Relaxed structures: RbZnF3

One point defect at a time was put into RbZnF3: Zn vacancy; H interstitial. The perfect cell has 35 atoms. Its lattice was held, and the atoms relaxed.

A neutral Zn vacancy in RbZnF3 (Pm-3m), 35-atom cell, spin-polarized, relaxed in r2SCAN:
{"group": "R-3", "cell": {"a": 15.367, "c": 7.114}, "sites": [["F", "9d", 0, 0.5, 0.5], ["F", "18f", 0.0197, 0.6197, 0.832], ["F", "18f", 0.0258, 0.1332, 0.8073], ["F", "18f", 0.0748, 0.8523, 0.4978], ["Rb", "3b", 0, 0, 0.5], ["Rb", "18f", 0.0448, 0.2257, 0.1591], ["Zn", "18f", 0.0485, 0.2427, 0.6584]]}

A neutral Zn vacancy in RbZnF3 (Pm-3m), 35-atom cell, spin-polarized, relaxed in PBE:
{"group": "R-3", "cell": {"a": 15.669, "c": 7.253}, "sites": [["F", "9d", 0, 0.5, 0.5], ["F", "18f", 0.0192, 0.6191, 0.8281], ["F", "18f", 0.0262, 0.1343, 0.8062], ["F", "18f", 0.0742, 0.8517, 0.497], ["Rb", "3b", 0, 0, 0.5], ["Rb", "18f", 0.0448, 0.2252, 0.1593], ["Zn", "18f", 0.0488, 0.2428, 0.6582]]}

A neutral H interstitial in RbZnF3 (Pm-3m), 35-atom cell, relaxed in r2SCAN:
36
Lattice="0 6.7068 2.3712 -2.9041 -5.0301 7.1136 8.7124 -1.6767 -2.3712" pbc="T T T"
F 2.898 0.014 -0.073
F 7.182 -2.493 -0.017
Rb 0.026 -0.002 -0.002
Rb 5.781 0.002 0.045
F 7.233 2.524 0.012
Zn 2.873 -1.621 1.121
Zn 5.752 3.307 1.199
Zn 0.026 3.392 1.216
Rb 2.935 1.635 2.175
Rb 5.793 -3.34 2.376
F 4.304 -0.905 2.384
F 1.441 -0.832 2.375
F 7.257 -0.81 2.369
F -0.008 1.694 2.356
F 5.73 1.654 2.381
F 1.437 4.206 2.38
F 4.302 4.156 2.392
Zn -0.08 0.02 3.484
Zn 5.77 -0.01 3.577
H 2.011 2.19 4.494
F 1.506 1.159 4.604
F 2.649 3.137 4.606
F 1.471 -4.187 4.71
Rb 2.888 -1.663 4.74
F 0.025 -1.592 4.725
F 4.406 -4.117 4.784
F 5.798 -1.653 4.757
F 4.314 0.848 4.791
Rb -0.196 3.461 4.757
Zn -0.013 -3.316 5.871
Zn 3.051 1.594 6.199
F -1.454 -2.487 7.083
F 1.44 -2.518 7.065
Rb -0.036 0.021 7.091
F -1.476 2.554 7.095
F 2.84 -0.074 7.156

A neutral H interstitial in RbZnF3 (Pm-3m), 35-atom cell, relaxed in PBE:
36
Lattice="0 6.8386 2.4178 -2.9612 -5.129 7.2535 8.8837 -1.7097 -2.4178" pbc="T T T"
F 2.957 0.022 -0.074
F 7.319 -2.551 -0.019
Rb 0.035 -0.002 -0.007
F 7.376 2.571 0.016
Rb 5.893 0.003 0.055
Zn 2.927 -1.642 1.131
Zn 5.861 3.372 1.221
Zn 0.027 3.46 1.241
Rb 2.992 1.669 2.214
Rb 5.907 -3.405 2.423
F 4.378 -0.932 2.435
F 1.469 -0.849 2.415
F 7.402 -0.829 2.409
F -0.012 1.718 2.394
F 5.836 1.68 2.429
F 4.382 4.237 2.445
F 1.464 4.296 2.425
Zn -0.092 0.016 3.538
Zn 5.885 -0.01 3.65
H 2.048 2.217 4.59
F 1.539 1.182 4.697
F 2.69 3.172 4.702
F 1.519 -4.274 4.812
Rb 2.946 -1.694 4.835
F 5.915 -1.678 4.85
F 0.038 -1.614 4.811
Rb -0.205 3.529 4.847
F 4.492 -4.189 4.87
F 4.402 0.862 4.912
Zn -0.01 -3.374 5.985
Zn 3.118 1.625 6.334
F 1.467 -2.565 7.207
F -1.48 -2.53 7.222
Rb -0.039 0.026 7.227
F -1.493 2.615 7.227
F 2.889 -0.069 7.294
